Relaxed structures from a DFT study of Al(NMe2)3 adsorbed on Si0.5Ge0.5(100)-(2×1), with one H on each dimer atom

They can include metastable forms and reference structures, such as a clean host or a free molecule. Learned potentials proposed many of the starting structures, and made any amorphous part.

A slab (AlC6Ge28H42N3Si28), relaxed in r2SCAN+rVV10 with the first 32 atoms held:
108
Lattice="11.0667 0 0 0 11.0667 0 0 0 35" pbc="T T F"
H 3.598 0.842 5.015
H 9.121 0.841 5.006
H 4.704 1.916 5.021
H 10.257 1.954 5.036
H 0.807 3.582 5.037
H 6.372 3.599 5.017
H 1.93 4.685 5.029
H 7.483 4.721 5.046
H 9.133 6.326 5.044
H 3.584 6.371 5
H 4.724 7.489 5.036
H 10.237 7.505 5.044
H 0.831 9.102 5.049
H 6.342 9.119 5.042
H 1.928 10.234 5.017
H 7.467 10.225 5.018
Ge 2.767 0 5.959
Ge 8.3 0 5.959
Si 0 2.767 5.959
Ge 5.533 2.767 5.959
Ge 2.767 5.533 5.959
Si 8.3 5.533 5.959
Si 0 8.3 5.959
Si 5.533 8.3 5.959
Si 1.383 1.383 7.343
Ge 6.917 1.383 7.343
Si 4.15 4.15 7.343
Ge 9.683 4.15 7.343
Si 1.383 6.917 7.343
Si 6.917 6.917 7.343
Ge 4.15 9.683 7.343
Ge 9.683 9.683 7.343
Si 2.726 2.805 8.674
Si 0.051 5.51 8.702
Ge 5.533 5.532 8.722
Ge 2.754 8.277 8.741
Si 8.258 8.306 8.684
Si 5.548 11.048 8.716
Ge 11.063 0.046 8.761
Ge 8.331 2.741 8.788
Ge 4.117 1.384 9.989
Ge 9.664 6.901 9.976
Si 1.368 4.121 10.135
Si 6.931 4.16 10.065
Si 1.395 9.7 10.054
Si 9.713 1.4 10.231
Ge 4.16 6.915 10.222
Ge 6.908 9.668 10.167
Si 8.28 5.551 11.348
Ge 5.534 2.771 11.376
Ge 11.053 8.317 11.355
Si 2.763 11.057 11.355
Si 0.037 2.762 11.584
Ge 2.728 5.482 11.617
Si 5.539 8.306 11.632
Ge 8.341 11.06 11.638
Si 1.452 1.279 12.832
Ge 9.636 4.251 12.838
Si 6.985 6.84 12.836
Si 4.083 9.772 12.824
Ge 6.828 1.431 12.948
Ge 1.28 6.974 12.923
Si 9.784 9.603 12.901
Ge 4.222 4.071 12.96
Si 4.986 0.444 14.116
Ge 7.782 3.343 14.135
Si 6.064 5.083 14.115
Si 10.513 6.057 14.143
Ge 8.789 7.792 14.11
Ge 2.278 8.856 14.106
Si 0.522 10.56 14.065
Ge 3.249 2.169 14.156
H 5.745 5.493 15.516
H 10.843 5.662 15.544
H 8.348 8.198 15.523
H 0.198 10.913 15.475
H 5.324 11.06 15.498
H 10.575 2.181 15.622
H 2.81 2.505 15.59
H 8.24 3.059 15.591
H 2.677 8.521 15.553
H 8.789 0.543 16.328
H 5.183 3.017 16.5
H 6.489 1.827 16.628
C 10.701 2.422 16.694
H 11.029 3.461 16.759
H 0.446 1.782 17.067
C 5.855 2.5 17.208
C 9.03 0.844 17.365
N 9.479 2.216 17.441
H 9.185 7.102 17.445
H 7.592 6.348 17.585
H 9.805 0.153 17.723
Al 8.414 3.602 17.826
H 5.215 1.878 17.853
H 8.137 0.693 17.976
N 6.646 3.434 17.97
H 5.132 4.907 18.145
H 0.126 5.831 18.128
C 8.567 6.441 18.07
N 9.19 5.147 18.239
C 5.815 4.311 18.769
C 10.521 5.266 18.794
H 10.963 4.282 18.962
H 8.419 6.956 19.032
H 6.427 5.002 19.352
H 5.194 3.739 19.473
H 10.505 5.795 19.758

A slab (AlC6Ge28H42N3Si28), relaxed in r2SCAN+rVV10 with the first 32 atoms held:
108
Lattice="11.0667 0 0 0 11.0667 0 0 0 35" pbc="T T F"
H 3.598 0.842 5.015
H 9.121 0.841 5.006
H 4.704 1.916 5.021
H 10.257 1.954 5.036
H 0.807 3.582 5.037
H 6.372 3.599 5.017
H 1.93 4.685 5.029
H 7.483 4.721 5.046
H 9.133 6.326 5.044
H 3.584 6.371 5
H 4.724 7.489 5.036
H 10.237 7.505 5.044
H 0.831 9.102 5.049
H 6.342 9.119 5.042
H 1.928 10.234 5.017
H 7.467 10.225 5.018
Ge 2.767 0 5.959
Ge 8.3 0 5.959
Si 0 2.767 5.959
Ge 5.533 2.767 5.959
Ge 2.767 5.533 5.959
Si 8.3 5.533 5.959
Si 0 8.3 5.959
Si 5.533 8.3 5.959
Si 1.383 1.383 7.343
Ge 6.917 1.383 7.343
Si 4.15 4.15 7.343
Ge 9.683 4.15 7.343
Si 1.383 6.917 7.343
Si 6.917 6.917 7.343
Ge 4.15 9.683 7.343
Ge 9.683 9.683 7.343
Si 2.726 2.806 8.676
Si 0.052 5.513 8.699
Ge 5.534 5.533 8.722
Ge 2.754 8.278 8.743
Si 8.255 8.305 8.688
Si 5.548 11.048 8.714
Ge 11.063 0.046 8.76
Ge 8.331 2.74 8.788
Ge 4.119 1.383 9.99
Ge 9.666 6.901 9.977
Si 1.37 4.13 10.132
Si 6.931 4.162 10.064
Si 1.396 9.703 10.056
Si 9.712 1.396 10.23
Ge 4.166 6.921 10.223
Ge 6.899 9.668 10.171
Si 8.285 5.547 11.348
Ge 5.534 2.774 11.375
Ge 11.046 8.327 11.355
Si 2.77 11.054 11.36
Si 0.037 2.767 11.571
Ge 2.732 5.495 11.615
Si 5.535 8.309 11.649
Ge 8.331 11.058 11.638
Si 1.455 1.293 12.813
Ge 9.635 4.237 12.839
Si 7 6.842 12.836
Ge 6.826 1.437 12.948
Ge 1.284 6.992 12.914
Si 9.77 9.603 12.908
Si 4.074 9.774 12.855
Ge 4.222 4.078 12.957
Si 4.987 0.457 14.127
Si 6.082 5.078 14.092
Si 10.536 6.041 14.121
Ge 8.807 7.772 14.13
Ge 2.232 8.89 14.119
Si 0.489 10.606 14.055
Ge 3.248 2.177 14.151
Ge 7.789 3.328 14.161
H 5.334 0.04 15.518
H 5.775 5.523 15.49
H 10.906 5.625 15.504
H 0.147 11.015 15.451
H 2.796 2.513 15.582
H 8.208 3.013 15.607
H 4.933 7.852 15.577
H 8.388 8.132 15.564
H 2.561 8.566 15.58
H 3.35 6.043 16.336
H 5.919 2.464 16.633
C 5.185 8.003 16.644
H 4.726 3.772 16.689
H 6.216 8.36 16.687
H 4.529 8.805 17.012
C 5.409 3.18 17.301
C 3.662 6.303 17.365
H 9.893 6.746 17.423
N 5.022 6.79 17.412
H 9.242 5.115 17.622
H 2.956 7.064 17.725
Al 6.443 5.794 17.842
H 4.799 2.584 17.997
N 6.351 4.024 17.997
H 3.543 5.415 17.988
C 9.278 6.108 18.076
H 8.508 8.691 18.08
H 7.862 2.552 18.201
N 7.949 6.653 18.238
C 7.264 3.246 18.811
C 7.987 8.001 18.764
H 6.978 8.386 18.925
H 9.809 6.025 19.036
H 7.953 3.897 19.352
H 6.723 2.641 19.552
H 8.518 8.04 19.726

A slab (AlC6Ge28H42N3Si28), relaxed in r2SCAN+rVV10 with the first 32 atoms held:
108
Lattice="11.0667 0 0 0 11.0667 0 0 0 35" pbc="T T F"
H 3.598 0.842 5.015
H 9.121 0.841 5.006
H 4.704 1.916 5.021
H 10.257 1.954 5.036
H 0.807 3.582 5.037
H 6.372 3.599 5.017
H 1.93 4.685 5.029
H 7.483 4.721 5.046
H 9.133 6.326 5.044
H 3.584 6.371 5
H 4.724 7.489 5.036
H 10.237 7.505 5.044
H 0.831 9.102 5.049
H 6.342 9.119 5.042
H 1.928 10.234 5.017
H 7.467 10.225 5.018
Ge 2.767 0 5.959
Ge 8.3 0 5.959
Si 0 2.767 5.959
Ge 5.533 2.767 5.959
Ge 2.767 5.533 5.959
Si 8.3 5.533 5.959
Si 0 8.3 5.959
Si 5.533 8.3 5.959
Si 1.383 1.383 7.343
Ge 6.917 1.383 7.343
Si 4.15 4.15 7.343
Ge 9.683 4.15 7.343
Si 1.383 6.917 7.343
Si 6.917 6.917 7.343
Ge 4.15 9.683 7.343
Ge 9.683 9.683 7.343
Si 2.724 2.807 8.675
Si 0.049 5.513 8.704
Ge 5.535 5.532 8.72
Ge 2.756 8.275 8.741
Si 8.258 8.302 8.69
Si 5.55 11.046 8.715
Ge 11.064 0.048 8.757
Ge 8.331 2.742 8.788
Ge 4.119 1.385 9.984
Ge 9.663 6.898 9.99
Si 1.397 9.704 10.047
Si 1.367 4.13 10.136
Si 6.932 4.165 10.064
Si 9.717 1.4 10.227
Ge 4.165 6.914 10.222
Ge 6.904 9.664 10.171
Si 2.77 11.053 11.349
Ge 5.53 2.778 11.367
Si 8.278 5.543 11.366
Ge 11.054 8.331 11.352
Si 0.038 2.766 11.58
Ge 2.731 5.49 11.62
Si 5.537 8.298 11.644
Ge 8.341 11.06 11.629
Si 1.462 1.285 12.811
Si 4.077 9.767 12.833
Ge 6.831 1.436 12.923
Ge 9.632 4.234 12.86
Si 6.989 6.837 12.858
Ge 1.29 6.998 12.914
Si 9.78 9.61 12.902
Ge 4.221 4.071 12.961
Si 5.003 0.442 14.097
Ge 3.266 2.153 14.142
Si 6.062 5.072 14.126
Si 10.531 6.065 14.112
Ge 8.804 7.791 14.124
Ge 2.256 8.885 14.131
Si 0.501 10.602 14.06
Ge 7.773 3.316 14.165
H 0.138 11.045 15.438
H 5.354 0.029 15.489
H 2.238 4.922 15.537
H 5.71 5.483 15.518
H 10.918 5.7 15.511
H 2.848 2.443 15.589
H 8.171 2.946 15.604
H 8.399 8.17 15.558
H 2.65 8.545 15.577
H 0.486 3.375 16.497
H 2.803 6.268 16.542
C 2.448 5.235 16.578
H 8.004 5.949 16.813
H 3.272 4.602 16.935
H 9.319 4.768 16.88
H 1.25 10.005 17.334
N 1.28 5.115 17.421
C 0.804 3.752 17.486
C 8.749 5.481 17.477
H 10.692 9.352 17.579
H 1.59 3.073 17.845
Al 0.31 6.55 17.856
H 3.21 8.643 17.932
C 0.63 9.394 18.006
N 9.615 6.465 18.085
H 11.021 3.668 18.167
H 8.187 4.91 18.232
N 1.185 8.068 18.163
H 8.142 7.977 18.269
C 2.551 8.117 18.64
H 2.949 7.111 18.787
C 8.864 7.414 18.881
H 0.57 9.932 18.965
H 9.53 8.133 19.361
H 2.622 8.649 19.601
H 8.291 6.908 19.672

A slab (AlC6Ge28H42N3Si28), relaxed in r2SCAN+rVV10 with the first 32 atoms held:
108
Lattice="11.0667 0 0 0 11.0667 0 0 0 35" pbc="T T F"
H 3.598 0.842 5.015
H 9.121 0.841 5.006
H 4.704 1.916 5.021
H 10.257 1.954 5.036
H 0.807 3.582 5.037
H 6.372 3.599 5.017
H 1.93 4.685 5.029
H 7.483 4.721 5.046
H 9.133 6.326 5.044
H 3.584 6.371 5
H 4.724 7.489 5.036
H 10.237 7.505 5.044
H 0.831 9.102 5.049
H 6.342 9.119 5.042
H 1.928 10.234 5.017
H 7.467 10.225 5.018
Ge 2.767 0 5.959
Ge 8.3 0 5.959
Si 0 2.767 5.959
Ge 5.533 2.767 5.959
Ge 2.767 5.533 5.959
Si 8.3 5.533 5.959
Si 0 8.3 5.959
Si 5.533 8.3 5.959
Si 1.383 1.383 7.343
Ge 6.917 1.383 7.343
Si 4.15 4.15 7.343
Ge 9.683 4.15 7.343
Si 1.383 6.917 7.343
Si 6.917 6.917 7.343
Ge 4.15 9.683 7.343
Ge 9.683 9.683 7.343
Si 2.738 2.802 8.678
Si 0.031 5.519 8.705
Ge 5.538 5.53 8.722
Ge 2.762 8.272 8.735
Si 8.262 8.289 8.691
Si 5.545 11.058 8.717
Ge 11.055 0.055 8.752
Ge 8.331 2.744 8.791
Ge 4.15 1.413 10.023
Ge 9.635 6.876 10.028
Si 1.4 9.709 10.019
Si 1.352 4.12 10.102
Si 6.935 4.168 10.075
Ge 6.91 9.667 10.142
Si 9.707 1.399 10.233
Ge 4.174 6.915 10.22
Ge 11.065 8.335 11.323
Si 2.766 11.058 11.327
Ge 5.601 2.783 11.441
Si 8.252 5.506 11.44
Si 0.03 2.781 11.566
Ge 2.711 5.474 11.567
Si 5.552 8.323 11.624
Ge 8.315 11.054 11.621
Si 1.443 1.282 12.779
Si 4.088 9.795 12.803
Ge 4.173 4.053 12.935
Ge 9.627 4.197 12.906
Si 6.989 6.876 12.896
Ge 1.309 7.004 12.871
Si 9.797 9.622 12.861
Ge 6.898 1.437 13.009
Si 0.507 10.597 14.045
Si 5.002 0.45 14.109
Ge 3.232 2.133 14.124
Si 10.578 6.056 14.088
Ge 8.864 7.81 14.109
Ge 2.27 8.894 14.084
Si 5.351 5.723 14.165
H 4.331 6.796 14.386
Ge 8.2 2.936 14.45
H 9.259 1.944 15.004
H 0.162 11.002 15.44
H 2.723 2.478 15.532
H 11.009 5.721 15.476
H 8.52 8.262 15.538
H 2.659 8.543 15.534
H 5.237 10.977 15.474
N 5.671 5.297 15.94
H 3.758 4.379 16.113
H 7.356 6.57 16.207
H 5.783 7.396 16.3
Al 6.819 3.678 16.444
H 3.792 6.102 16.546
C 4.341 5.158 16.602
H 9.332 5.162 16.624
C 6.333 6.484 16.56
H 7.774 1.249 16.817
N 5.88 2.199 16.958
H 6.418 0.151 17.095
C 6.818 1.146 17.338
H 4.199 0.994 17.362
H 3.889 2.724 17.439
H 6.355 6.362 17.643
C 4.635 1.963 17.652
H 4.489 4.895 17.652
C 9.064 5.032 17.675
N 7.874 4.236 17.799
H 8.954 6.041 18.114
H 9.927 4.563 18.173
H 7.028 1.155 18.42
H 4.775 1.926 18.747
C 7.536 3.992 19.182
H 6.642 3.37 19.258
H 8.349 3.476 19.717
H 7.341 4.928 19.735

A slab (AlC6Ge28H42N3Si28), relaxed in r2SCAN+rVV10 with the first 32 atoms held:
108
Lattice="11.0667 0 0 0 11.0667 0 0 0 35" pbc="T T F"
H 3.598 0.842 5.015
H 9.121 0.841 5.006
H 4.704 1.916 5.021
H 10.257 1.954 5.036
H 0.807 3.582 5.037
H 6.372 3.599 5.017
H 1.93 4.685 5.029
H 7.483 4.721 5.046
H 9.133 6.326 5.044
H 3.584 6.371 5
H 4.724 7.489 5.036
H 10.237 7.505 5.044
H 0.831 9.102 5.049
H 6.342 9.119 5.042
H 1.928 10.234 5.017
H 7.467 10.225 5.018
Ge 2.767 0 5.959
Ge 8.3 0 5.959
Si 0 2.767 5.959
Ge 5.533 2.767 5.959
Ge 2.767 5.533 5.959
Si 8.3 5.533 5.959
Si 0 8.3 5.959
Si 5.533 8.3 5.959
Si 1.383 1.383 7.343
Ge 6.917 1.383 7.343
Si 4.15 4.15 7.343
Ge 9.683 4.15 7.343
Si 1.383 6.917 7.343
Si 6.917 6.917 7.343
Ge 4.15 9.683 7.343
Ge 9.683 9.683 7.343
Si 2.738 2.803 8.678
Si 0.03 5.519 8.705
Ge 5.538 5.53 8.722
Ge 2.762 8.273 8.735
Si 8.261 8.29 8.691
Si 5.544 11.059 8.717
Ge 11.055 0.056 8.752
Ge 8.33 2.744 8.791
Ge 4.149 1.413 10.023
Ge 9.635 6.877 10.028
Si 1.4 9.71 10.019
Si 1.351 4.121 10.101
Si 6.934 4.168 10.075
Ge 6.91 9.668 10.142
Si 9.706 1.399 10.233
Ge 4.174 6.916 10.22
Ge 11.063 8.335 11.323
Si 2.765 11.058 11.327
Ge 5.601 2.783 11.441
Si 8.25 5.507 11.44
Si 0.028 2.782 11.567
Ge 2.709 5.475 11.566
Si 5.551 8.325 11.624
Ge 8.314 11.056 11.623
Si 1.442 1.282 12.779
Si 4.087 9.796 12.804
Ge 4.171 4.053 12.933
Ge 9.625 4.198 12.907
Si 6.988 6.878 12.895
Ge 1.308 7.005 12.871
Si 9.796 9.623 12.861
Ge 6.897 1.44 13.011
Si 0.506 10.598 14.045
Si 5.001 0.452 14.11
Ge 3.231 2.134 14.124
Si 10.577 6.057 14.089
Ge 8.864 7.811 14.11
Ge 2.269 8.895 14.084
Si 5.344 5.729 14.16
H 4.323 6.802 14.372
Ge 8.194 2.944 14.454
H 9.252 1.954 15.014
H 0.162 11.003 15.44
H 2.723 2.479 15.531
H 11.007 5.721 15.477
H 8.52 8.262 15.539
H 2.658 8.544 15.534
H 5.236 10.981 15.476
N 5.658 5.309 15.936
H 3.747 4.383 16.105
H 7.335 6.592 16.205
H 5.756 7.409 16.295
Al 6.809 3.694 16.446
H 3.772 6.109 16.528
C 4.324 5.167 16.592
H 9.315 5.193 16.63
C 6.311 6.501 16.557
H 7.765 1.266 16.826
N 5.87 2.216 16.963
H 6.409 0.169 17.106
C 6.809 1.165 17.346
H 4.19 1.01 17.366
H 3.878 2.74 17.44
H 4.468 4.911 17.644
H 6.331 6.38 17.64
C 4.625 1.98 17.655
C 9.042 5.066 17.68
N 7.857 4.263 17.801
H 8.923 6.077 18.113
H 9.906 4.606 18.185
H 7.018 1.177 18.428
H 4.763 1.946 18.75
C 7.509 4.031 19.184
H 6.618 3.403 19.258
H 8.32 3.528 19.732
H 7.301 4.971 19.725
